Relaxed structures: Fr2NbSeCl5

A uniaxial stress strained Fr2NbSeCl5 along [001]. Positive strain is tensile. Indices refer to the conventional cell of the ordered crystal (I4mm). The atoms and the rest of the lattice relaxed, so that the only stress is the imposed one.

Fr2NbSeCl5 (I4mm), relaxed in r2SCAN:
{"group": "I4mm", "cell": {"a": 7.532, "c": 10.658}, "sites": [["Cl", "2a", 0, 0, 0.4715], ["Cl", "8c", 0.2265, 0.2265, 0.2514], ["Fr", "4b", 0, 0.5, 0.4989], ["Nb", "2a", 0, 0, 0.2284], ["Se", "2a", 0, 0, 0.0095]]}

Fr2NbSeCl5 (I4mm), relaxed in r2SCAN+SOC:
{"group": "I4mm", "cell": {"a": 7.519, "c": 10.672}, "sites": [["Cl", "2a", 0, 0, 0.4716], ["Cl", "8c", 0.2269, 0.2269, 0.2513], ["Fr", "4b", 0, 0.5, 0.4987], ["Nb", "2a", 0, 0, 0.2286], ["Se", "2a", 0, 0, 0.01]]}

Fr2NbSeCl5 (I4mm), -3% uniaxial strain along [001], relaxed in r2SCAN:
{"group": "I4mm", "cell": {"a": 7.609, "c": 10.334}, "sites": [["Cl", "2a", 0, 0, 0.4779], ["Cl", "8c", 0.2246, 0.2246, 0.2513], ["Fr", "4b", 0, 0.5, 0.4994], ["Nb", "2a", 0, 0, 0.2282], ["Se", "2a", 0, 0, 0.0028]]}

Fr2NbSeCl5 (I4mm), -3% uniaxial strain along [001], relaxed in PBEsol:
{"group": "I4mm", "cell": {"a": 7.447, "c": 10.202}, "sites": [["Cl", "2a", 0, 0, 0.4784], ["Cl", "8c", 0.2278, 0.2278, 0.2516], ["Fr", "4b", 0, 0.5, 0.4995], ["Nb", "2a", 0, 0, 0.2287], ["Se", "2a", 0, 0, 0.0002]]}

Fr2NbSeCl5 (I4mm), -3% uniaxial strain along [001], relaxed in r2SCAN+SOC:
{"group": "I4mm", "cell": {"a": 7.597, "c": 10.344}, "sites": [["Cl", "2a", 0, 0, 0.4777], ["Cl", "8c", 0.2249, 0.2249, 0.2513], ["Fr", "4b", 0, 0.5, 0.4994], ["Nb", "2a", 0, 0, 0.2283], ["Se", "2a", 0, 0, 0.003]]}

Fr2NbSeCl5 (I4mm), -1.5% uniaxial strain along [001], relaxed in r2SCAN:
{"group": "I4mm", "cell": {"a": 7.57, "c": 10.494}, "sites": [["Cl", "2a", 0, 0, 0.4748], ["Cl", "8c", 0.2256, 0.2256, 0.2513], ["Fr", "4b", 0, 0.5, 0.4991], ["Nb", "2a", 0, 0, 0.2284], ["Se", "2a", 0, 0, 0.0063]]}

Fr2NbSeCl5 (I4mm), -1.5% uniaxial strain along [001], relaxed in PBEsol:
{"group": "I4mm", "cell": {"a": 7.411, "c": 10.36}, "sites": [["Cl", "2a", 0, 0, 0.4753], ["Cl", "8c", 0.2288, 0.2288, 0.2516], ["Fr", "4b", 0, 0.5, 0.4993], ["Nb", "2a", 0, 0, 0.2289], ["Se", "2a", 0, 0, 0.0036]]}

Fr2NbSeCl5 (I4mm), -1.5% uniaxial strain along [001], relaxed in r2SCAN+SOC:
{"group": "I4mm", "cell": {"a": 7.557, "c": 10.504}, "sites": [["Cl", "2a", 0, 0, 0.4747], ["Cl", "8c", 0.226, 0.226, 0.2513], ["Fr", "4b", 0, 0.5, 0.4991], ["Nb", "2a", 0, 0, 0.2285], ["Se", "2a", 0, 0, 0.0065]]}

Fr2NbSeCl5 (I4mm), +1.5% uniaxial strain along [001], relaxed in r2SCAN:
{"group": "I4mm", "cell": {"a": 7.5, "c": 10.813}, "sites": [["Cl", "2a", 0, 0, 0.4691], ["Cl", "8c", 0.2274, 0.2274, 0.2513], ["Fr", "4b", 0, 0.5, 0.4984], ["Nb", "2a", 0, 0, 0.2288], ["Se", "2a", 0, 0, 0.013]]}

Fr2NbSeCl5 (I4mm), +1.5% uniaxial strain along [001], relaxed in PBEsol:
{"group": "I4mm", "cell": {"a": 7.357, "c": 10.675}, "sites": [["Cl", "2a", 0, 0, 0.4695], ["Cl", "8c", 0.2301, 0.2301, 0.2515], ["Fr", "4b", 0, 0.5, 0.4989], ["Nb", "2a", 0, 0, 0.2292], ["Se", "2a", 0, 0, 0.0104]]}

Fr2NbSeCl5 (I4mm), +1.5% uniaxial strain along [001], relaxed in r2SCAN+SOC:
{"group": "I4mm", "cell": {"a": 7.487, "c": 10.824}, "sites": [["Cl", "2a", 0, 0, 0.469], ["Cl", "8c", 0.2277, 0.2277, 0.2513], ["Fr", "4b", 0, 0.5, 0.4983], ["Nb", "2a", 0, 0, 0.2288], ["Se", "2a", 0, 0, 0.0132]]}

Fr2NbSeCl5 (I4mm), +3% uniaxial strain along [001], relaxed in r2SCAN:
{"group": "I4mm", "cell": {"a": 7.474, "c": 10.973}, "sites": [["Cl", "2a", 0, 0, 0.4663], ["Cl", "8c", 0.228, 0.228, 0.2513], ["Fr", "4b", 0, 0.5, 0.4981], ["Nb", "2a", 0, 0, 0.2289], ["Se", "2a", 0, 0, 0.0162]]}

Fr2NbSeCl5 (I4mm), +3% uniaxial strain along [001], relaxed in PBEsol:
{"group": "I4mm", "cell": {"a": 7.326, "c": 10.833}, "sites": [["Cl", "2a", 0, 0, 0.4667], ["Cl", "8c", 0.2309, 0.2309, 0.2516], ["Fr", "4b", 0, 0.5, 0.4984], ["Nb", "2a", 0, 0, 0.2293], ["Se", "2a", 0, 0, 0.0135]]}

Fr2NbSeCl5 (I4mm), +3% uniaxial strain along [001], relaxed in r2SCAN+SOC:
{"group": "I4mm", "cell": {"a": 7.458, "c": 10.984}, "sites": [["Cl", "2a", 0, 0, 0.4662], ["Cl", "8c", 0.2284, 0.2284, 0.2513], ["Fr", "4b", 0, 0.5, 0.4979], ["Nb", "2a", 0, 0, 0.229], ["Se", "2a", 0, 0, 0.0164]]}

Fr2NbSeCl5 (I4mm), +3% uniaxial strain along [001], other dimensions held, relaxed in r2SCAN:
{"group": "I4mm", "cell": {"a": 7.537, "c": 10.973}, "sites": [["Cl", "2a", 0, 0, 0.4662], ["Cl", "8c", 0.2262, 0.2262, 0.2513], ["Fr", "4b", 0, 0.5, 0.4981], ["Nb", "2a", 0, 0, 0.2289], ["Se", "2a", 0, 0, 0.0161]]}

Fr2NbSeCl5 (I4mm), +3% uniaxial strain along [001], other dimensions held, relaxed in PBEsol:
{"group": "I4mm", "cell": {"a": 7.382, "c": 10.833}, "sites": [["Cl", "2a", 0, 0, 0.4665], ["Cl", "8c", 0.2293, 0.2293, 0.2516], ["Fr", "4b", 0, 0.5, 0.4985], ["Nb", "2a", 0, 0, 0.2293], ["Se", "2a", 0, 0, 0.0135]]}

Fr2NbSeCl5 (I4mm), +3% uniaxial strain along [001], other dimensions held, relaxed in r2SCAN+SOC:
{"group": "I4mm", "cell": {"a": 7.521, "c": 10.984}, "sites": [["Cl", "2a", 0, 0, 0.4661], ["Cl", "8c", 0.2267, 0.2267, 0.2513], ["Fr", "4b", 0, 0.5, 0.498], ["Nb", "2a", 0, 0, 0.229], ["Se", "2a", 0, 0, 0.0163]]}
